Relaxed structures from a DFT study of an O vacancy holding one H in amorphous In-Ga-Sn oxide (In:Ga:Sn = 4:1:1)

They can include metastable forms and reference structures, such as a clean host or a free molecule. Learned potentials proposed many of the starting structures, and made any amorphous part.

A periodic cell (Ga10HIn40O94Sn10, charge +1), relaxed in r2SCAN:
155
Lattice="12.4992 0 0 0 12.4992 0 0 0 12.4992" pbc="T T T"
O 7.473 4.916 0.01
In 5.916 10.071 0.072
Sn 3.759 0.161 0.289
H 12.067 7.25 0.49
O 7.756 10.823 0.581
In 3.871 6.685 0.761
In 10.255 7.894 0.819
O 2.725 10.989 0.771
O 10.311 11.348 1.019
In 7.216 1.345 1.134
O 4.833 4.792 1.089
In 12.278 10.886 1.19
O 2.263 8.255 1.305
O 5.463 0.06 1.442
O 1.517 3.313 1.362
O 11.244 2.163 1.551
In 3.887 3.041 1.723
O 7.008 7.147 1.672
Sn 0.665 1.427 1.791
In 10.532 4.249 1.769
O 9.611 6.143 1.81
O 8.702 3.148 1.906
O 2.772 1.123 1.966
In 7.086 4.566 2.007
In 0.699 7.214 2.235
O 5.232 9.779 2.181
O 11.902 9.042 2.299
Sn 8.798 10.906 2.302
O 9.192 8.838 2.398
O 5.979 2.797 2.501
In 3.067 9.876 2.524
O 8.331 0.388 2.582
O 12.258 5.162 2.633
O 2.191 5.723 2.65
O 0.442 12.082 2.702
O 4.449 7.149 2.837
Ga 5.941 8.189 2.812
Ga 8.534 7.067 3.104
Ga 1.326 4.07 3.201
In 9.519 1.889 3.397
In 5.565 11.719 3.424
O 0.832 2.222 3.715
O 3.214 3.476 3.699
O 3.44 11.663 3.715
O 7.355 10.696 3.768
O 7.761 5.397 3.864
O 10.152 10.883 3.928
In 3.68 5.631 4.074
In 2.78 1.219 4.213
O 7.064 7.891 4.234
Sn 10.922 8.925 4.155
O 10.537 3.77 4.252
O 9.991 7.132 4.31
O 0.11 7.477 4.29
O 2.4 9.258 4.326
O 5.335 0.934 4.597
O 10.898 1.009 4.646
In 11.57 5.697 4.602
In 12.096 11.874 4.61
In 6.049 2.876 4.684
O 8.127 2.588 4.906
O 5.383 4.894 5.021
O 0.731 4.388 5.181
Ga 6.499 6.391 5.214
In 8.993 4.593 5.508
O 12.255 9.95 5.476
In 8.5 10.903 5.497
O 1.355 0.007 5.63
In 11.931 2.583 5.562
In 1.516 8.017 5.715
In 2.765 10.899 5.652
O 4.98 11.021 5.805
O 2.672 6.197 5.92
O 9.735 9.223 5.918
O 3.389 1.54 6.199
O 5.206 7.402 6.257
O 10.772 5.41 6.484
O 7.869 6.253 6.482
O 7.572 12.48 6.496
Sn 5.115 0.415 6.631
Ga 1.603 4.569 6.806
In 8.404 1.855 6.935
O 5.99 2.246 6.901
O 2.885 9.181 6.949
In 5.207 9.341 7.006
O 10.576 1.968 7.138
In 8.434 8.097 7.129
O 7.315 9.84 7.095
O 0.952 2.681 7.276
O 8.253 3.841 7.274
Ga 4.158 6.208 7.275
In 11.292 9.744 7.447
Ga 2.073 0.983 7.508
O 0.284 7.886 7.455
O 10.174 11.557 7.614
O 3.244 11.909 7.696
O 3.151 4.592 7.803
O 5.612 5.208 7.946
In 11.288 6.376 8.236
In 4.827 3.278 8.304
O 0.584 5.043 8.416
Sn 7.548 5.274 8.448
In 7.723 11.583 8.449
O 10.029 8.288 8.495
O 0.558 0.275 8.552
Sn 10.986 0.654 8.617
O 5.72 12.391 8.576
In 1.932 8.794 8.733
O 3.324 1.829 8.816
O 3.578 7.104 8.889
O 8.624 1.062 9.014
Ga 0.346 3.243 9.007
O 7.226 7.344 8.964
O 9.409 5.559 9.121
O 4.997 9.688 9.052
O 12.432 9.914 9.226
Sn 4.109 11.535 9.546
O 6.94 3.714 9.721
O 11.546 2.289 9.794
In 2.656 5.421 9.849
O 2.487 10.417 10.036
O 8.322 10.507 10.034
In 5.326 7.904 10.125
In 8.681 8.435 10.226
O 4.13 3.882 10.26
O 11.53 6.7 10.325
O 1.5 3.468 10.511
In 0.741 11.833 10.484
O 11.034 12.287 10.508
Sn 8.046 2.21 10.592
Ga 3.026 2.269 10.601
O 1.467 7.916 10.58
Sn 12.056 8.586 10.704
O 2.676 0.354 10.905
In 9.979 5.252 11.078
O 9.561 3.236 11.273
O 5.493 6.283 11.424
O 4.937 11.555 11.424
O 6.928 8.534 11.502
In 5.687 4.162 11.605
O 10.332 9.209 11.565
In 9.371 11.306 11.628
O 8.982 6.965 11.75
In 10.918 1.66 11.899
O 6.519 2.192 11.876
O 2.486 5.775 11.918
In 2.438 9.328 11.919
O 0.41 10.103 11.899
O 8.84 0.839 11.965
O 4.353 8.569 12.063
O 3.88 2.148 12.289
In 0.94 4.553 12.339
Ga 7.161 6.777 12.334
O 11.455 4.577 12.389
O 0.24 0.525 12.496

A periodic cell (Ga10HIn40O94Sn10, charge +1), relaxed in HSE06:
155
Lattice="12.4992 0 0 0 12.4992 0 0 0 12.4992" pbc="T T T"
O 7.445 4.901 0.068
In 5.915 10.046 0.075
Sn 3.765 0.144 0.282
H 12.028 7.321 0.525
O 7.721 10.888 0.575
In 3.842 6.669 0.765
In 10.215 7.853 0.787
O 2.757 10.973 0.776
O 4.762 4.773 1.045
O 10.297 11.334 0.995
In 7.225 1.303 1.114
In 12.246 10.862 1.202
O 2.245 8.254 1.323
O 1.529 3.322 1.353
O 5.448 0.089 1.453
O 11.307 2.214 1.454
In 3.895 3.022 1.726
In 10.552 4.258 1.715
O 6.995 7.15 1.666
Sn 0.677 1.433 1.755
O 9.575 6.124 1.801
O 8.759 3.15 1.936
O 2.764 1.116 1.958
In 7.153 4.542 2.048
O 5.216 9.765 2.175
In 0.687 7.234 2.278
O 9.157 8.845 2.307
Sn 8.792 10.901 2.281
O 11.936 9.077 2.371
O 5.995 2.821 2.513
In 3.063 9.872 2.535
O 8.363 0.398 2.558
O 12.233 5.163 2.649
O 2.157 5.732 2.692
O 0.407 12.103 2.667
O 4.437 7.117 2.829
Ga 5.917 8.168 2.797
Ga 8.527 7.094 3.088
Ga 1.311 4.068 3.196
In 9.485 1.906 3.446
In 5.551 11.729 3.41
O 0.824 2.222 3.688
O 3.205 3.463 3.687
O 7.341 10.719 3.738
O 3.446 11.662 3.721
O 7.78 5.414 3.883
O 10.123 10.862 3.914
In 3.678 5.602 4.07
In 2.726 1.195 4.202
O 7.041 7.888 4.218
Sn 10.946 8.946 4.187
O 10.529 3.763 4.319
O 10.009 7.183 4.25
O 0.117 7.472 4.332
O 2.392 9.268 4.34
O 5.395 0.906 4.627
O 10.909 1.017 4.621
In 11.551 5.701 4.596
In 12.085 11.878 4.577
In 6.041 2.86 4.694
O 8.11 2.595 4.934
O 5.39 4.889 5.003
O 0.711 4.379 5.193
Ga 6.494 6.395 5.216
In 8.983 4.607 5.533
O 12.221 9.984 5.49
In 8.452 10.87 5.474
In 11.926 2.579 5.56
O 1.345 12.478 5.594
In 1.545 7.998 5.728
In 2.763 10.896 5.663
O 4.96 11.011 5.832
O 2.687 6.179 5.922
O 9.72 9.236 5.927
O 3.381 1.485 6.17
O 5.204 7.402 6.272
O 10.72 5.516 6.459
O 7.851 6.267 6.493
O 7.632 12.47 6.51
Sn 5.1 0.399 6.637
Ga 1.591 4.567 6.811
O 5.965 2.225 6.915
In 8.417 1.858 6.956
O 2.874 9.18 6.965
In 5.204 9.337 7.021
O 10.586 1.947 7.139
In 8.434 8.099 7.139
O 7.305 9.83 7.095
O 0.961 2.661 7.268
O 8.231 3.842 7.276
Ga 4.161 6.207 7.285
Ga 2.087 0.982 7.524
O 0.297 7.902 7.454
In 11.278 9.761 7.459
O 10.195 11.565 7.672
O 3.237 11.906 7.718
O 3.136 4.597 7.823
O 5.613 5.194 7.949
In 11.295 6.406 8.217
In 4.821 3.28 8.289
O 0.531 5.019 8.374
In 7.744 11.595 8.448
Sn 7.551 5.28 8.458
O 10.014 8.308 8.492
O 0.574 0.279 8.572
Sn 11.017 0.652 8.624
O 5.716 12.343 8.557
In 1.917 8.796 8.745
O 3.328 1.844 8.799
O 3.584 7.088 8.905
O 8.603 1.092 9.03
Ga 0.357 3.24 8.992
O 7.235 7.336 8.974
O 9.426 5.553 9.089
O 4.982 9.658 9.06
O 12.43 9.917 9.226
Sn 4.114 11.504 9.551
O 11.563 2.286 9.788
O 6.994 3.759 9.765
In 2.738 5.393 9.871
O 8.319 10.51 10.031
In 5.332 7.895 10.138
O 2.49 10.408 10.05
In 8.674 8.438 10.227
O 4.171 3.845 10.264
O 11.52 6.75 10.289
O 1.529 3.467 10.489
In 0.757 11.835 10.499
O 11.043 12.293 10.51
Ga 3.049 2.247 10.593
Sn 8.089 2.252 10.609
O 1.45 7.95 10.597
Sn 12.05 8.615 10.708
O 2.711 0.338 10.884
In 10.025 5.27 11.026
O 9.612 3.261 11.296
O 5.524 6.265 11.395
O 4.934 11.523 11.431
O 6.927 8.531 11.511
In 5.699 4.152 11.633
O 10.317 9.198 11.555
In 9.357 11.315 11.615
O 8.962 6.935 11.718
O 8.869 0.854 11.948
In 10.94 1.63 11.877
O 6.561 2.197 11.883
O 2.469 5.784 11.898
In 2.435 9.319 11.933
O 0.406 10.117 11.913
O 4.34 8.531 12.074
O 3.883 2.117 12.292
In 0.958 4.521 12.312
Ga 7.155 6.754 12.338
O 11.491 4.729 12.388
O 0.276 0.529 12.466

A periodic cell (Ga10In40O95Sn10), relaxed in r2SCAN:
155
Lattice="12.4992 0 0 0 12.4992 0 0 0 12.4992" pbc="T T T"
In 0.78 4.942 0.046
O 7.462 4.891 0.022
In 5.952 10.079 0.053
Sn 3.777 0.2 0.277
O 12.232 7.185 0.321
O 7.785 10.815 0.573
In 3.926 6.719 0.775
In 10.237 7.844 0.83
O 2.773 11.029 0.78
O 10.324 11.339 1.034
In 7.238 1.366 1.143
O 4.861 4.81 1.118
In 12.293 10.904 1.213
O 1.475 3.386 1.332
O 2.369 8.315 1.334
O 5.48 0.071 1.431
O 11.181 2.12 1.629
In 3.826 3.093 1.7
O 7.016 7.156 1.668
Sn 0.647 1.477 1.775
In 10.491 4.214 1.786
O 9.581 6.103 1.823
O 8.65 3.113 1.907
O 2.761 1.164 1.958
In 7.042 4.558 2.017
In 0.746 7.343 2.239
O 5.262 9.792 2.182
Sn 8.81 10.886 2.304
O 9.203 8.82 2.406
O 11.925 9.096 2.358
O 5.939 2.788 2.513
In 3.105 9.931 2.541
O 8.317 0.362 2.595
O 12.245 5.154 2.572
O 2.161 5.776 2.669
O 0.457 12.118 2.708
Ga 5.963 8.204 2.821
O 4.485 7.144 2.861
Ga 8.53 7.053 3.116
Ga 1.309 4.091 3.185
In 9.541 1.851 3.383
In 5.604 11.739 3.409
O 0.823 2.236 3.712
O 3.186 3.507 3.691
O 3.47 11.693 3.728
O 7.365 10.668 3.774
O 7.747 5.383 3.865
O 10.152 10.879 3.943
In 3.668 5.639 4.078
In 2.753 1.228 4.202
O 10.529 3.761 4.221
O 7.071 7.88 4.247
Sn 10.931 8.924 4.192
O 9.993 7.128 4.308
O 0.11 7.475 4.299
O 2.404 9.28 4.331
O 5.392 0.915 4.618
In 11.566 5.69 4.554
In 12.104 11.864 4.615
O 10.901 0.996 4.674
In 6.057 2.87 4.685
O 8.138 2.567 4.899
O 5.371 4.885 5.018
O 0.72 4.394 5.165
Ga 6.484 6.38 5.22
In 8.989 4.575 5.497
O 12.257 9.952 5.514
In 8.511 10.883 5.506
O 1.365 0.009 5.62
In 11.928 2.588 5.567
In 1.517 8.032 5.72
In 2.773 10.908 5.669
O 4.978 11.004 5.822
O 2.664 6.204 5.922
O 9.742 9.209 5.939
O 3.398 1.535 6.183
O 5.193 7.394 6.264
O 10.761 5.39 6.439
O 7.859 6.235 6.478
O 7.584 12.455 6.505
Sn 5.123 0.407 6.632
Ga 1.603 4.58 6.788
In 8.406 1.834 6.932
O 5.987 2.24 6.91
O 2.863 9.187 6.983
In 5.191 9.328 7.028
O 10.572 1.958 7.145
In 8.42 8.078 7.13
O 7.307 9.824 7.102
O 0.95 2.663 7.267
O 8.249 3.821 7.264
Ga 4.147 6.194 7.293
O 0.269 7.878 7.435
Ga 2.072 0.992 7.508
In 11.313 9.71 7.535
O 10.209 11.529 7.627
O 3.258 11.925 7.695
O 3.14 4.589 7.803
O 5.612 5.191 7.925
In 11.273 6.364 8.194
In 4.811 3.272 8.312
O 0.548 5.046 8.333
Sn 7.539 5.25 8.445
O 0.567 0.195 8.524
O 10.011 8.242 8.482
In 7.716 11.552 8.462
Sn 11.019 0.639 8.609
O 5.726 12.396 8.584
O 3.292 1.841 8.831
In 1.875 8.779 8.761
O 3.601 7.087 8.904
O 8.606 1.021 8.999
Ga 0.371 3.286 9.013
O 7.226 7.329 8.969
O 9.396 5.552 9.095
O 5.019 9.701 9.07
O 12.424 9.746 9.364
Sn 4.105 11.551 9.55
O 6.903 3.678 9.703
O 11.6 2.266 9.774
In 2.652 5.437 9.922
O 2.492 10.419 10.035
O 8.361 10.49 10.043
In 5.355 7.897 10.119
In 8.738 8.413 10.237
O 4.13 3.894 10.262
O 11.586 6.566 10.267
O 1.493 3.577 10.501
In 0.722 11.771 10.485
O 11.055 12.277 10.496
Sn 8.002 2.151 10.567
Ga 2.958 2.32 10.615
O 1.598 7.851 10.613
O 2.657 0.369 10.914
In 10.02 5.207 11.036
Sn 12.167 8.366 10.967
O 9.514 3.215 11.137
O 5.499 6.281 11.436
O 4.949 11.572 11.417
O 6.975 8.516 11.502
In 5.683 4.148 11.607
O 10.372 9.152 11.593
In 9.429 11.303 11.627
O 9.007 6.902 11.734
In 10.942 1.769 11.878
O 6.5 2.165 11.875
In 2.503 9.364 11.935
O 8.862 0.841 11.963
O 2.55 5.735 12.01
O 0.471 10.093 11.956
O 4.411 8.593 12.054
O 3.873 2.182 12.278
O 11.403 4.279 12.344
Ga 7.184 6.755 12.329
O 0.21 0.575 12.496

A periodic cell (Ga10In40O95Sn10), relaxed in HSE06:
155
Lattice="12.4992 0 0 0 12.4992 0 0 0 12.4992" pbc="T T T"
In 5.968 10.049 0.034
O 7.425 4.889 0.107
Sn 3.805 0.197 0.254
In 0.742 5.161 0.383
O 12.251 7.289 0.433
O 7.783 10.81 0.566
In 3.937 6.708 0.725
In 10.198 7.783 0.789
O 2.801 11.054 0.775
O 10.323 11.34 1.006
In 7.261 1.354 1.13
O 4.823 4.78 1.103
In 12.294 10.969 1.201
O 2.422 8.368 1.333
O 5.491 0.092 1.418
O 1.493 3.408 1.359
O 11.197 2.139 1.547
In 3.791 3.086 1.701
In 10.439 4.181 1.694
O 7.049 7.228 1.659
Sn 0.651 1.524 1.751
O 9.569 6.084 1.823
O 8.632 3.085 1.937
O 2.761 1.173 1.971
In 7.011 4.517 2.071
O 5.257 9.789 2.165
In 0.809 7.567 2.338
Sn 8.825 10.88 2.281
O 9.268 8.829 2.366
O 12.035 9.269 2.493
In 3.13 9.969 2.542
O 8.337 0.357 2.574
O 5.904 2.782 2.555
O 12.193 5.052 2.555
O 2.058 5.845 2.673
O 0.449 12.181 2.691
O 4.493 7.097 2.808
Ga 5.943 8.2 2.807
Ga 8.516 7.06 3.098
Ga 1.284 4.088 3.227
In 9.498 1.859 3.432
In 5.621 11.76 3.371
O 0.81 2.229 3.714
O 3.143 3.57 3.678
O 7.356 10.657 3.723
O 3.503 11.685 3.737
O 7.744 5.393 3.864
O 10.112 10.882 3.945
In 3.638 5.645 4.046
In 2.661 1.158 4.18
O 7.035 7.869 4.24
Sn 10.914 8.952 4.207
O 10.5 3.741 4.278
O 9.985 7.167 4.265
O 0.077 7.474 4.332
O 2.378 9.265 4.308
In 11.519 5.687 4.497
O 10.91 0.993 4.643
In 12.088 11.849 4.576
O 5.521 0.849 4.668
In 6.031 2.844 4.715
O 8.111 2.575 4.926
O 5.354 4.882 4.985
O 0.675 4.402 5.163
Ga 6.458 6.373 5.224
In 8.971 4.587 5.517
O 12.208 9.97 5.536
In 8.443 10.841 5.472
In 11.912 2.579 5.554
O 1.357 12.443 5.582
In 1.506 8.019 5.732
In 2.779 10.874 5.674
O 4.96 10.966 5.846
O 2.652 6.197 5.907
O 9.712 9.223 5.937
O 3.4 1.462 6.111
O 5.172 7.378 6.291
O 10.709 5.502 6.394
O 7.831 6.238 6.482
O 7.662 12.432 6.524
Sn 5.113 0.37 6.633
Ga 1.582 4.586 6.772
In 8.415 1.833 6.945
O 5.96 2.208 6.924
O 2.838 9.166 6.989
In 5.197 9.308 7.041
O 10.577 1.925 7.133
In 8.424 8.066 7.122
O 7.3 9.799 7.107
O 0.963 2.633 7.224
O 8.234 3.817 7.27
Ga 4.129 6.175 7.315
Ga 2.102 0.988 7.5
O 0.276 7.891 7.45
In 11.302 9.718 7.547
O 10.228 11.526 7.715
O 3.258 11.91 7.695
O 3.122 4.575 7.787
O 5.618 5.175 7.929
In 11.281 6.382 8.174
In 4.801 3.281 8.285
O 0.48 5.006 8.279
O 0.587 0.23 8.542
Sn 7.551 5.25 8.454
O 9.993 8.252 8.47
In 7.769 11.553 8.458
O 5.738 12.31 8.548
Sn 11.043 0.641 8.614
O 3.362 1.807 8.784
In 1.871 8.759 8.777
O 3.572 7.02 8.95
O 8.585 1.056 9.017
Ga 0.377 3.251 8.968
O 7.235 7.295 8.985
O 9.433 5.528 9.063
O 4.982 9.642 9.071
O 12.427 9.762 9.366
Sn 4.119 11.516 9.539
O 11.57 2.283 9.749
O 6.982 3.74 9.765
In 2.659 5.354 9.982
O 2.498 10.414 10.025
O 8.369 10.479 10.043
In 5.353 7.862 10.125
In 8.739 8.399 10.232
O 4.18 3.859 10.259
O 11.584 6.655 10.251
O 1.564 3.498 10.366
In 0.747 11.768 10.468
O 11.077 12.293 10.511
Sn 8.055 2.195 10.589
Ga 2.996 2.276 10.572
O 1.589 7.906 10.656
O 2.706 0.344 10.874
In 10.101 5.214 10.977
Sn 12.172 8.423 10.977
O 9.559 3.233 11.236
O 4.959 11.54 11.409
O 5.496 6.271 11.463
O 6.98 8.491 11.489
In 5.7 4.137 11.629
O 10.363 9.131 11.598
In 9.422 11.303 11.615
O 8.998 6.857 11.701
O 8.878 0.837 11.943
In 10.97 1.716 11.853
O 6.542 2.174 11.879
In 2.52 9.395 11.935
O 2.493 5.738 12.037
O 4.414 8.587 12.035
O 0.479 10.134 11.965
O 3.867 2.156 12.273
O 11.455 4.426 12.345
Ga 7.191 6.738 12.345
O 0.254 0.585 12.488

A periodic cell (Ga10HIn40O94Sn10, net moment 1 μB), relaxed in r2SCAN:
155
Lattice="12.4992 0 0 0 12.4992 0 0 0 12.4992" pbc="T T T"
O 11.304 4.311 0.028
In 0.786 4.641 0.023
In 5.897 10.003 0.064
Sn 3.8 0.178 0.236
H 12.118 7.043 0.565
O 7.742 10.741 0.63
O 2.861 10.944 0.717
O 4.816 4.833 0.929
In 10.285 7.881 0.862
In 3.698 6.645 1.012
O 10.279 11.386 1.071
In 7.237 1.4 1.17
In 12.23 10.869 1.156
O 5.492 0.102 1.409
O 1.517 3.303 1.406
O 2.24 8.321 1.402
O 11.229 2.054 1.638
O 6.978 7.001 1.634
In 3.883 3.074 1.673
Sn 0.685 1.392 1.783
O 2.795 1.107 1.916
O 9.652 6.119 1.859
O 8.696 3.098 1.979
In 10.534 4.194 1.963
In 7.125 4.615 1.998
O 5.266 9.728 2.154
In 0.686 7.194 2.251
O 11.847 8.997 2.256
Sn 8.786 10.865 2.341
O 5.971 2.879 2.469
O 9.191 8.785 2.46
O 8.267 0.351 2.64
O 2.255 5.717 2.614
In 3.078 9.985 2.56
O 12.309 5.131 2.683
O 0.517 12.003 2.657
Ga 5.976 8.124 2.775
O 4.467 7.133 2.952
Ga 1.365 4.026 3.24
Ga 8.6 7.008 3.171
In 5.667 11.749 3.36
In 9.504 1.815 3.463
O 0.857 2.16 3.718
O 3.249 3.445 3.686
O 3.578 11.718 3.726
O 7.384 10.662 3.837
O 7.862 5.349 3.892
O 10.176 10.845 3.939
In 2.795 1.199 4.215
In 3.649 5.614 4.191
O 7.118 7.851 4.188
Sn 10.918 8.881 4.173
O 10.604 3.755 4.322
O 0.133 7.487 4.283
O 2.325 9.436 4.341
O 10.052 7.063 4.391
O 5.565 0.946 4.561
In 12.158 11.811 4.558
O 10.899 0.914 4.664
In 6.112 2.931 4.659
In 11.693 5.671 4.715
O 5.467 4.92 4.92
O 8.186 2.629 4.983
O 0.867 4.418 5.146
Ga 6.553 6.395 5.226
O 12.252 9.906 5.481
In 8.577 10.94 5.548
In 11.956 2.472 5.563
In 9.063 4.604 5.605
O 1.373 12.463 5.554
In 1.512 8.12 5.713
In 2.853 10.977 5.739
O 2.727 6.438 5.859
O 9.761 9.2 5.95
O 5.011 11.021 5.883
O 3.511 1.263 6.194
O 5.286 7.392 6.27
O 7.573 0.017 6.516
O 7.917 6.254 6.498
Sn 5.356 0.424 6.553
O 10.882 5.355 6.596
Ga 1.743 4.171 6.79
O 6.06 2.309 6.895
In 8.377 1.92 7.032
O 1.002 2.467 6.988
O 3.511 4.365 7.022
O 2.929 9.191 6.958
In 5.262 9.31 7.025
O 7.363 9.882 7.081
O 10.541 1.95 7.164
Ga 4.128 6.184 7.196
In 8.464 8.109 7.169
O 8.374 3.913 7.433
Ga 2.077 0.956 7.548
O 0.263 7.903 7.494
In 11.328 9.77 7.457
O 10.156 11.547 7.613
O 3.033 11.808 7.856
O 5.6 5.277 8.008
In 4.819 3.306 8.288
In 11.284 6.394 8.312
O 1.097 4.904 8.396
O 0.523 0.201 8.534
Sn 7.473 5.329 8.543
In 7.711 11.549 8.476
Sn 11.03 0.667 8.628
O 10.127 8.283 8.575
O 5.689 12.379 8.553
In 1.96 8.805 8.723
O 3.22 1.948 8.802
O 3.534 7.035 8.846
O 7.214 7.543 8.848
O 8.558 0.991 9.031
O 5.005 9.663 9.064
O 12.497 10.021 9.214
O 9.224 5.82 9.3
Ga 0.059 3.749 9.498
Sn 4.09 11.497 9.546
O 6.817 3.564 9.653
O 11.674 2.226 9.848
In 2.486 5.591 10.005
O 11.734 5.344 10.074
In 5.335 7.852 10.075
O 2.535 10.31 10.139
O 8.309 10.474 10.065
O 3.979 4.03 10.199
In 8.665 8.397 10.251
O 1.384 7.799 10.502
In 0.766 11.851 10.481
O 10.984 12.294 10.53
Sn 7.927 2.101 10.583
Ga 2.918 2.362 10.589
Sn 12.002 8.699 10.657
O 1.418 3.529 10.794
O 2.703 0.352 10.867
O 6.008 6.115 10.916
O 9.517 3.095 11.06
In 9.864 5.087 11.162
O 4.985 11.522 11.404
In 5.652 4.144 11.521
O 6.926 8.484 11.541
O 10.285 9.272 11.666
In 9.32 11.311 11.67
O 9.093 6.952 11.793
In 10.899 1.673 11.921
O 6.456 2.189 11.912
O 0.446 10.081 11.899
O 8.764 0.823 12.03
In 2.452 9.216 11.952
O 2.336 5.875 12.086
O 4.333 8.296 12.051
O 3.86 2.184 12.232
Ga 7.232 6.692 12.274
O 0.233 0.49 12.491
O 7.561 4.824 12.491

A periodic cell (Ga10HIn40O94Sn10, net moment 1 μB), relaxed in HSE06:
155
Lattice="12.4992 0 0 0 12.4992 0 0 0 12.4992" pbc="T T T"
O 7.467 4.808 0.063
O 11.363 4.837 0.069
In 5.898 9.984 0.075
Sn 3.813 0.149 0.231
O 7.727 10.771 0.634
H 12.051 7.243 0.652
O 2.87 10.934 0.732
In 10.227 7.785 0.832
O 4.7 4.804 0.899
In 3.655 6.626 0.984
O 10.282 11.386 1.054
In 7.252 1.381 1.154
In 12.224 10.853 1.177
O 5.49 0.125 1.414
O 11.396 2.225 1.353
O 1.577 3.32 1.398
O 2.219 8.312 1.402
O 6.973 7.023 1.645
Sn 0.728 1.406 1.714
In 3.899 3.049 1.681
O 2.803 1.097 1.907
In 10.57 4.208 1.877
O 9.559 6.08 1.888
O 8.777 3.087 2.009
In 7.237 4.602 2.065
O 5.249 9.723 2.149
In 0.666 7.239 2.308
Sn 8.796 10.866 2.326
O 9.208 8.791 2.397
O 11.929 9.101 2.405
O 6.011 2.906 2.484
O 8.297 0.365 2.617
O 2.22 5.737 2.628
In 3.081 9.958 2.567
O 0.469 12.066 2.627
O 12.289 5.136 2.714
Ga 5.95 8.113 2.764
O 4.442 7.126 2.919
Ga 1.363 4.037 3.231
Ga 8.593 7.054 3.189
In 5.644 11.762 3.341
In 9.4 1.851 3.567
O 0.85 2.173 3.661
O 3.255 3.439 3.684
O 3.574 11.711 3.722
O 7.36 10.678 3.79
O 7.874 5.381 3.946
O 10.122 10.84 3.959
In 2.728 1.168 4.2
In 3.655 5.61 4.16
O 7.093 7.864 4.184
Sn 10.938 8.912 4.214
O 0.138 7.475 4.343
O 10.581 3.742 4.362
O 10.071 7.113 4.365
O 2.334 9.429 4.356
In 12.131 11.816 4.519
O 5.633 0.919 4.59
O 10.92 0.948 4.572
In 6.05 2.928 4.677
In 11.679 5.663 4.705
O 5.471 4.935 4.904
O 8.12 2.657 5.027
O 0.862 4.405 5.149
Ga 6.561 6.405 5.234
In 11.951 2.474 5.533
O 12.213 9.95 5.511
In 8.485 10.88 5.525
O 1.355 12.435 5.51
In 9.059 4.616 5.629
In 1.54 8.097 5.729
In 2.845 10.973 5.739
O 2.767 6.436 5.839
O 4.995 11 5.895
O 9.727 9.211 5.977
O 3.509 1.207 6.155
O 5.307 7.396 6.303
O 7.913 6.273 6.521
O 7.598 12.498 6.533
Sn 5.351 0.394 6.559
O 10.866 5.388 6.573
Ga 1.787 4.118 6.753
O 6.037 2.274 6.929
O 1.008 2.431 6.941
O 3.557 4.336 6.947
O 2.899 9.195 6.979
In 5.234 9.307 7.048
In 8.364 1.919 7.058
O 10.534 1.893 7.12
O 7.334 9.873 7.109
Ga 4.145 6.166 7.183
In 8.441 8.119 7.213
O 8.364 3.909 7.431
O 0.259 7.903 7.495
In 11.302 9.784 7.475
Ga 2.093 0.944 7.551
O 10.156 11.55 7.689
O 3.04 11.802 7.86
O 5.605 5.253 8.027
In 4.803 3.302 8.274
In 11.255 6.435 8.269
O 1.241 4.8 8.406
Sn 7.482 5.325 8.541
In 7.74 11.575 8.488
O 5.684 12.322 8.539
O 0.542 0.223 8.568
Sn 11.054 0.657 8.61
O 10.105 8.297 8.582
In 1.931 8.799 8.737
O 3.215 1.952 8.779
O 3.536 7.007 8.836
O 7.213 7.509 8.897
O 8.533 1.048 9.058
O 4.966 9.626 9.078
O 9.253 5.815 9.238
O 12.479 10.015 9.222
Ga 0.114 3.701 9.443
Sn 4.089 11.47 9.553
O 6.913 3.643 9.723
O 11.598 2.254 9.792
O 11.774 5.298 9.925
In 2.551 5.546 9.98
In 5.319 7.843 10.105
O 2.518 10.311 10.142
O 8.297 10.477 10.067
O 4.005 3.971 10.199
In 8.642 8.403 10.279
O 1.362 7.837 10.515
In 0.79 11.826 10.487
O 10.989 12.289 10.518
Sn 8.01 2.179 10.628
Ga 2.943 2.313 10.586
Sn 11.992 8.711 10.678
O 2.752 0.323 10.841
O 1.401 3.415 10.803
O 5.917 6.122 10.994
In 9.967 5.121 11.055
O 9.579 3.146 11.259
O 4.98 11.482 11.413
In 5.645 4.132 11.564
O 6.91 8.477 11.557
O 10.251 9.238 11.667
In 9.305 11.294 11.671
O 9.04 6.899 11.759
In 10.938 1.562 11.854
O 6.503 2.186 11.908
O 0.428 10.075 11.917
O 8.796 0.816 12.004
O 2.319 5.869 12.017
In 2.437 9.217 11.959
O 4.305 8.302 12.061
O 3.879 2.136 12.235
Ga 7.193 6.666 12.298
O 0.303 0.425 12.454
In 0.833 4.576 12.482
